Relaxed point defects in VCd28Li3Se32 (R3m)

Each is one defect in a periodic cell, named by the atoms that it adds and removes. Nearby atoms may have rearranged, and its site needn't be the most stable one. Unless it was free, the lattice is the bulk crystal's, which may come from another functional.

One interstitial Ag atom (AgCd28Li3Se32V, net moment 1 μB), relaxed in r2SCAN+rVV10 with the lattice free:
65
Lattice="-8.5692 4.9315 7.0285 -0.0138 -9.8869 7.0285 0.0327 0.0188 21.112" pbc="T T T"
Se -0.155 -0.092 2.199
Se -2.128 -1.232 6.025
Se -0.028 -4.952 6.118
Se -4.3 2.447 6.118
Cd -4.227 -2.443 6.977
Cd -0.004 -2.417 6.984
Cd -2.093 1.201 6.984
Cd -2.135 -6.196 7.094
Cd -6.431 1.245 7.094
Se -4.266 -2.466 9.646
Se -0.012 -2.485 9.642
Se -2.155 1.228 9.642
Se -2.042 -6.281 9.685
Se -6.458 1.368 9.685
Cd -4.224 -7.457 10.494
Cd -2.142 -3.808 10.491
Cd -4.367 0.045 10.491
Cd 0.013 0.005 10.515
Cd -8.567 0.066 10.494
Li -0.017 -7.388 10.575
Li -6.404 3.675 10.575
Se -0.007 -7.439 13.064
Se -6.66 -3.848 13.111
Se -6.444 3.709 13.064
Se -2.151 -3.714 13.151
Se -4.29 -0.01 13.151
Cd 0.009 -5.023 14.029
Cd -2.124 -1.229 14.019
Cd -4.343 2.515 14.029
Cd -4.156 -5.054 14.15
Cd -6.452 -1.076 14.15
Ag -6.524 -3.769 15.805
Se -2.114 -1.223 16.662
Se -4.325 -4.981 16.776
Se -6.474 -1.259 16.776
Cd -2.074 -6.212 17.596
Cd -4.226 -2.443 17.619
Cd -6.414 1.305 17.596
Se -2.144 -6.134 20.224
Se -4.298 -2.484 20.232
Se -6.381 1.206 20.224
Se 0.003 -2.273 20.251
Se -1.964 1.135 20.251
V 0.028 0.014 21.024
Cd -6.498 -3.755 21.086
Cd -6.386 3.703 21.067
Cd -2.17 -3.677 21.197
Cd -4.267 -0.045 21.197
Se -4.258 -7.405 23.721
Se 0 -7.358 23.717
Se -6.41 -3.704 23.731
Se -8.54 0.011 23.721
Se -6.37 3.675 23.717
Se -2.1 -3.576 23.78
Se -4.144 -0.035 23.78
Cd -2.114 -8.646 24.58
Cd -4.206 -4.891 24.584
Li -2.161 -1.251 24.648
Cd -6.337 -1.201 24.584
Cd -8.542 2.488 24.58
Se -4.235 -4.957 27.241
Se -8.555 -4.942 27.222
Se -6.408 -1.193 27.241
Cd -8.553 -2.454 28.096
Cd -6.407 -3.702 31.427
